Relaxed structures from a DFT study of the ligand transfer F* + AlCl(CH3)2 → CH3* + AlFCl(CH3), which hands CH3 to a top Si atom (originally bonded to 3 O and 1 F) on amorphous SiO2 with 4.1 F per nm²

They can include metastable forms and reference structures, such as a clean host or a free molecule. Learned potentials proposed many of the starting structures, and made any amorphous part.

A slab (F6H6O54Si29), relaxed in r2SCAN+rVV10 with the first 43 atoms held:
95
Lattice="12.0481 0 0 -0.1842 12.0409 0 0 0 27.5" pbc="T T F"
H 6.495 8.504 6
H 1.397 2.37 6.221
H 5.891 4.253 6.189
H 11.44 11.547 6.235
O 0.269 11.591 6.618
O 0.771 2.226 6.933
O 8.161 3.645 7.092
H 10.633 4.226 7.212
Si 6.606 3.958 7.436
Si 6.571 8.685 7.449
Si 0.771 0.764 7.654
O 7.192 10.182 7.743
H 2.94 4.14 7.884
Si 9.444 3.98 8.027
O 5.941 2.668 8.148
O 7.549 7.546 8.092
O 5.076 8.57 8.086
O 2.237 0.405 8.21
O 6.488 5.182 8.481
O 9.145 0.083 8.704
O 11.695 0.874 8.784
O 9.067 5.368 8.81
O 3.884 10.753 8.875
O 9.703 2.679 8.951
Si 7.654 6.183 8.968
Si 7.948 10.878 9
Si 3.326 0.06 9.347
Si 10.2 1.178 9.301
Si 2.994 4.342 9.335
Si 4.285 9.267 9.312
Si 5.335 2.545 9.649
O 8.806 9.659 9.647
O 4.435 1.199 9.654
O 2.707 5.875 9.705
O 2.968 8.441 9.835
O 4.384 3.811 9.963
O 1.833 3.47 10.075
O 6.863 11.426 10.101
O 7.36 6.45 10.524
O 5.329 9.28 10.562
Si 2.962 7.071 10.73
O 2.308 11.819 10.685
O 6.532 2.605 10.753
O 10.303 1.105 10.918
Si 9.238 9.624 11.224
O 11.588 3.342 11.381
O 4.44 6.92 11.378
Si 1.154 3.299 11.525
O 8.936 3.236 11.63
O 9.225 8.067 11.609
O 10.679 10.266 11.571
Si 7.018 11.509 11.711
Si 10.34 2.447 11.848
O 1.75 7.087 11.802
Si 7.989 7.059 11.885
Si 5.261 8.245 11.855
Si 7.551 2.476 11.969
O 7.844 0.888 12.12
O 1.64 1.892 12.138
O 8.091 10.369 12.108
Si 2.114 0.346 12.161
O 1.555 4.543 12.48
O 6.698 7.846 12.484
O 5.612 11.349 12.479
O 11.469 6.137 12.74
O 0.688 11.514 12.73
Si 1.045 6.041 12.829
O 8.708 5.996 12.871
O 4.341 8.858 13.024
Si 11.343 10.74 12.986
O 3.429 0.284 13.111
O 10.457 2.079 13.409
O 7.019 2.945 13.421
Si 10.129 6.097 13.663
Si 4.675 11.867 13.712
O 10.246 11.588 13.828
O 11.644 9.415 13.865
O 1.545 6.394 14.319
O 5.674 0.98 14.488
Si 9.96 0.955 14.457
F 10.199 4.791 14.538
O 10.128 7.386 14.633
Si 4.181 9.12 14.603
Si 6.986 1.904 14.676
O 8.375 1.062 14.785
O 4.403 10.701 14.8
O 2.732 8.648 15.104
Si 11.083 8.588 15.132
F 5.278 8.328 15.401
Si 1.742 7.446 15.523
F 10.727 1.18 15.806
F 6.805 2.728 15.991
O 0.307 8.037 15.955
F 10.233 9.507 16.073
F 2.353 6.682 16.744

A slab (AlC2ClF6H12O54Si29), relaxed in r2SCAN+rVV10 with the first 43 atoms held:
105
Lattice="12.0481 0 0 -0.1842 12.0409 0 0 0 27.5" pbc="T T F"
H 6.495 8.504 6
H 1.397 2.37 6.221
H 5.891 4.253 6.189
H 11.44 11.547 6.235
O 0.269 11.591 6.618
O 0.771 2.226 6.933
O 8.161 3.645 7.092
H 10.633 4.226 7.212
Si 6.606 3.958 7.436
Si 6.571 8.685 7.449
Si 0.771 0.764 7.654
O 7.192 10.182 7.743
H 2.94 4.14 7.884
Si 9.444 3.98 8.027
O 5.941 2.668 8.148
O 7.549 7.546 8.092
O 5.076 8.57 8.086
O 2.237 0.405 8.21
O 6.488 5.182 8.481
O 9.145 0.083 8.704
O 11.695 0.874 8.784
O 9.067 5.368 8.81
O 3.884 10.753 8.875
O 9.703 2.679 8.951
Si 7.654 6.183 8.968
Si 7.948 10.878 9
Si 3.326 0.06 9.347
Si 10.2 1.178 9.301
Si 2.994 4.342 9.335
Si 4.285 9.267 9.312
Si 5.335 2.545 9.649
O 8.806 9.659 9.647
O 4.435 1.199 9.654
O 2.707 5.875 9.705
O 2.968 8.441 9.835
O 4.384 3.811 9.963
O 1.833 3.47 10.075
O 6.863 11.426 10.101
O 7.36 6.45 10.524
O 5.329 9.28 10.562
Si 2.962 7.071 10.73
O 2.308 11.819 10.685
O 6.532 2.605 10.753
O 10.295 1.096 10.918
Si 9.236 9.62 11.229
O 11.577 3.334 11.366
O 4.438 6.926 11.372
Si 1.142 3.295 11.516
O 8.933 3.234 11.634
O 9.221 8.063 11.61
O 10.678 10.248 11.602
Si 7.013 11.509 11.711
Si 10.334 2.439 11.846
O 1.734 7.1 11.782
Si 7.981 7.059 11.889
Si 5.262 8.242 11.856
Si 7.546 2.477 11.972
O 7.837 0.888 12.126
O 1.617 1.889 12.135
O 8.089 10.371 12.109
Si 2.106 0.349 12.159
O 1.526 4.548 12.468
O 6.701 7.857 12.481
O 5.606 11.35 12.482
O 11.421 6.128 12.629
O 0.69 11.506 12.737
Si 0.993 6.044 12.763
O 8.69 6.008 12.894
O 4.361 8.856 13.041
Si 11.346 10.733 13.01
O 3.426 0.312 13.101
O 10.457 2.066 13.405
O 7.019 2.947 13.424
Si 10.138 6.082 13.629
Si 4.662 11.876 13.707
O 11.669 9.42 13.909
O 10.248 11.579 13.854
O 1.385 6.437 14.274
Cl 4.519 5.531 14.443
O 5.669 0.979 14.493
Si 9.957 0.955 14.465
F 10.242 4.759 14.478
O 10.217 7.337 14.645
Si 4.229 9.122 14.618
Si 6.978 1.908 14.675
O 8.371 1.072 14.797
O 4.354 10.717 14.791
O 2.802 8.587 15.148
Si 11.121 8.566 15.164
H 1.648 3.698 15.427
Si 1.738 7.439 15.46
F 5.373 8.455 15.457
H 2.933 2.535 15.693
F 10.72 1.193 15.814
F 6.775 2.732 15.993
O 0.364 8.064 16.015
C 2.445 3.417 16.122
F 10.239 9.447 16.111
Al 3.742 4.848 16.345
F 2.375 6.5 16.608
H 1.977 3.101 17.057
H 5.268 6.25 17.829
C 4.843 5.245 17.886
H 5.683 4.547 17.951
H 4.287 5.167 18.823

A slab (AlC2ClF6H12O54Si29), relaxed in r2SCAN+rVV10 with the first 43 atoms held:
105
Lattice="12.0481 0 0 -0.1842 12.0409 0 0 0 27.5" pbc="T T F"
H 6.495 8.504 6
H 1.397 2.37 6.221
H 5.891 4.253 6.189
H 11.44 11.547 6.235
O 0.269 11.591 6.618
O 0.771 2.226 6.933
O 8.161 3.645 7.092
H 10.633 4.226 7.212
Si 6.606 3.958 7.436
Si 6.571 8.685 7.449
Si 0.771 0.764 7.654
O 7.192 10.182 7.743
H 2.94 4.14 7.884
Si 9.444 3.98 8.027
O 5.941 2.668 8.148
O 7.549 7.546 8.092
O 5.076 8.57 8.086
O 2.237 0.405 8.21
O 6.488 5.182 8.481
O 9.145 0.083 8.704
O 11.695 0.874 8.784
O 9.067 5.368 8.81
O 3.884 10.753 8.875
O 9.703 2.679 8.951
Si 7.654 6.183 8.968
Si 7.948 10.878 9
Si 3.326 0.06 9.347
Si 10.2 1.178 9.301
Si 2.994 4.342 9.335
Si 4.285 9.267 9.312
Si 5.335 2.545 9.649
O 8.806 9.659 9.647
O 4.435 1.199 9.654
O 2.707 5.875 9.705
O 2.968 8.441 9.835
O 4.384 3.811 9.963
O 1.833 3.47 10.075
O 6.863 11.426 10.101
O 7.36 6.45 10.524
O 5.329 9.28 10.562
Si 2.962 7.071 10.73
O 2.308 11.819 10.685
O 6.532 2.605 10.753
O 10.301 1.101 10.918
Si 9.239 9.621 11.227
O 11.585 3.34 11.379
O 4.432 6.925 11.389
Si 1.151 3.299 11.522
O 8.939 3.235 11.63
O 9.222 8.064 11.608
O 10.681 10.251 11.597
Si 7.017 11.509 11.712
Si 10.341 2.442 11.849
O 1.723 7.106 11.769
Si 7.983 7.06 11.887
Si 5.26 8.247 11.859
Si 7.553 2.477 11.967
O 7.841 0.888 12.123
O 1.629 1.891 12.133
O 8.091 10.37 12.108
Si 2.111 0.35 12.161
O 1.55 4.564 12.45
O 6.698 7.854 12.483
O 5.612 11.346 12.486
O 11.433 6.127 12.678
O 0.693 11.507 12.735
Si 1.006 6.049 12.771
O 8.69 6.01 12.895
O 4.352 8.852 13.046
Si 11.349 10.736 13.006
O 3.432 0.298 13.1
O 10.456 2.07 13.408
O 7.027 2.948 13.42
Si 10.13 6.086 13.653
Si 4.67 11.881 13.709
O 10.251 11.581 13.849
O 11.668 9.419 13.901
H 4.084 5.97 14.126
H 4.906 4.44 14.211
O 1.473 6.457 14.256
O 5.677 0.987 14.487
Si 9.966 0.956 14.469
F 10.208 4.771 14.511
O 10.189 7.357 14.649
Si 4.226 9.133 14.623
Si 6.989 1.909 14.674
O 8.377 1.069 14.794
C 4.621 5.31 14.814
O 4.381 10.72 14.801
H 5.545 5.814 15.109
O 2.806 8.602 15.171
Si 11.114 8.574 15.16
F 5.362 8.412 15.431
Si 1.744 7.445 15.473
F 10.724 1.185 15.819
Cl 1.935 3.42 15.794
F 6.789 2.741 15.986
O 0.353 8.048 15.999
F 10.256 9.471 16.113
Al 3.559 4.703 16.342
F 2.375 6.516 16.626
C 4.199 4.593 18.163
H 4.839 3.716 18.293
H 4.799 5.465 18.438
H 3.384 4.504 18.885

A slab (AlC2ClF6H12O54Si29), relaxed in r2SCAN+rVV10 with the first 43 atoms held:
105
Lattice="12.0481 0 0 -0.1842 12.0409 0 0 0 27.5" pbc="T T F"
H 6.495 8.504 6
H 1.397 2.37 6.221
H 5.891 4.253 6.189
H 11.44 11.547 6.235
O 0.269 11.591 6.618
O 0.771 2.226 6.933
O 8.161 3.645 7.092
H 10.633 4.226 7.212
Si 6.606 3.958 7.436
Si 6.571 8.685 7.449
Si 0.771 0.764 7.654
O 7.192 10.182 7.743
H 2.94 4.14 7.884
Si 9.444 3.98 8.027
O 5.941 2.668 8.148
O 7.549 7.546 8.092
O 5.076 8.57 8.086
O 2.237 0.405 8.21
O 6.488 5.182 8.481
O 9.145 0.083 8.704
O 11.695 0.874 8.784
O 9.067 5.368 8.81
O 3.884 10.753 8.875
O 9.703 2.679 8.951
Si 7.654 6.183 8.968
Si 7.948 10.878 9
Si 3.326 0.06 9.347
Si 10.2 1.178 9.301
Si 2.994 4.342 9.335
Si 4.285 9.267 9.312
Si 5.335 2.545 9.649
O 8.806 9.659 9.647
O 4.435 1.199 9.654
O 2.707 5.875 9.705
O 2.968 8.441 9.835
O 4.384 3.811 9.963
O 1.833 3.47 10.075
O 6.863 11.426 10.101
O 7.36 6.45 10.524
O 5.329 9.28 10.562
Si 2.962 7.071 10.73
O 2.308 11.819 10.685
O 6.532 2.605 10.753
O 10.3 1.099 10.918
Si 9.239 9.621 11.228
O 11.585 3.336 11.378
O 4.433 6.925 11.388
Si 1.15 3.297 11.522
O 8.939 3.234 11.631
O 9.221 8.063 11.608
O 10.682 10.247 11.6
Si 7.017 11.509 11.712
O 1.724 7.105 11.769
Si 10.34 2.44 11.85
Si 7.982 7.06 11.888
Si 5.259 8.248 11.858
Si 7.553 2.476 11.967
O 7.841 0.888 12.122
O 1.63 1.89 12.133
O 8.091 10.369 12.108
Si 2.11 0.349 12.161
O 1.547 4.563 12.448
O 6.697 7.854 12.484
O 5.613 11.347 12.488
O 11.429 6.127 12.672
O 0.692 11.506 12.736
Si 1.003 6.048 12.768
O 8.689 6.011 12.896
O 4.349 8.856 13.041
Si 11.35 10.733 13.01
O 3.431 0.295 13.1
O 10.456 2.066 13.409
O 7.027 2.947 13.42
Si 10.13 6.085 13.651
Si 4.669 11.88 13.711
O 11.673 9.417 13.906
O 10.252 11.577 13.852
H 4.884 4.449 14.118
H 4.076 5.986 14.069
O 1.463 6.453 14.255
O 5.674 0.988 14.488
Si 9.964 0.953 14.47
F 10.21 4.77 14.507
O 10.191 7.355 14.649
Si 4.22 9.132 14.619
Si 6.988 1.908 14.675
C 4.623 5.314 14.737
O 8.375 1.067 14.794
O 4.382 10.718 14.802
H 5.558 5.806 15.015
O 2.795 8.607 15.158
Si 11.118 8.57 15.164
F 5.349 8.401 15.427
Si 1.744 7.441 15.47
F 10.721 1.183 15.821
Cl 1.979 3.4 15.764
F 6.788 2.741 15.987
O 0.354 8.038 16.005
F 10.261 9.467 16.117
Al 3.599 4.697 16.286
F 2.394 6.511 16.611
C 4.264 4.59 18.098
H 4.938 3.737 18.216
H 4.829 5.482 18.381
H 3.455 4.462 18.821

A slab (CF5H9O54Si29), relaxed in r2SCAN+rVV10 with the first 43 atoms held:
98
Lattice="12.0481 0 0 -0.1842 12.0409 0 0 0 27.5" pbc="T T F"
H 6.495 8.504 6
H 1.397 2.37 6.221
H 5.891 4.253 6.189
H 11.44 11.547 6.235
O 0.269 11.591 6.618
O 0.771 2.226 6.933
O 8.161 3.645 7.092
H 10.633 4.226 7.212
Si 6.606 3.958 7.436
Si 6.571 8.685 7.449
Si 0.771 0.764 7.654
O 7.192 10.182 7.743
H 2.94 4.14 7.884
Si 9.444 3.98 8.027
O 5.941 2.668 8.148
O 7.549 7.546 8.092
O 5.076 8.57 8.086
O 2.237 0.405 8.21
O 6.488 5.182 8.481
O 9.145 0.083 8.704
O 11.695 0.874 8.784
O 9.067 5.368 8.81
O 3.884 10.753 8.875
O 9.703 2.679 8.951
Si 7.654 6.183 8.968
Si 7.948 10.878 9
Si 3.326 0.06 9.347
Si 10.2 1.178 9.301
Si 2.994 4.342 9.335
Si 4.285 9.267 9.312
Si 5.335 2.545 9.649
O 8.806 9.659 9.647
O 4.435 1.199 9.654
O 2.707 5.875 9.705
O 2.968 8.441 9.835
O 4.384 3.811 9.963
O 1.833 3.47 10.075
O 6.863 11.426 10.101
O 7.36 6.45 10.524
O 5.329 9.28 10.562
Si 2.962 7.071 10.73
O 2.308 11.819 10.685
O 6.532 2.605 10.753
O 10.302 1.105 10.918
Si 9.24 9.623 11.224
O 11.588 3.342 11.38
O 4.442 6.919 11.375
Si 1.154 3.302 11.525
O 8.935 3.235 11.633
O 9.224 8.066 11.608
O 10.679 10.266 11.572
Si 7.018 11.507 11.711
Si 10.34 2.447 11.847
O 1.753 7.087 11.804
Si 7.989 7.059 11.886
Si 5.261 8.244 11.853
Si 7.55 2.475 11.969
O 7.842 0.887 12.122
O 1.639 1.894 12.138
O 8.092 10.368 12.108
Si 2.114 0.348 12.16
O 1.554 4.545 12.48
O 6.697 7.845 12.485
O 5.612 11.347 12.479
O 11.466 6.136 12.727
O 0.689 11.515 12.73
Si 1.044 6.046 12.835
O 8.706 5.996 12.872
O 4.338 8.86 13.017
Si 11.347 10.735 12.987
O 3.43 0.289 13.109
O 10.457 2.078 13.409
O 7.016 2.94 13.422
Si 10.132 6.099 13.656
Si 4.673 11.862 13.711
O 10.25 11.585 13.829
O 11.65 9.412 13.864
O 1.527 6.389 14.326
O 5.675 0.971 14.493
Si 9.963 0.951 14.455
F 10.204 4.793 14.535
O 10.13 7.386 14.628
Si 4.145 9.118 14.594
Si 6.986 1.896 14.674
O 8.377 1.059 14.788
O 4.394 10.696 14.797
Si 11.095 8.581 15.133
O 2.693 8.657 15.077
F 5.228 8.313 15.407
Si 1.758 7.411 15.574
F 10.727 1.181 15.806
F 6.803 2.722 15.991
O 0.301 8.026 15.969
F 10.237 9.507 16.065
H 3.486 6.137 16.733
C 2.503 6.532 16.992
H 1.871 5.697 17.301
H 2.622 7.202 17.845
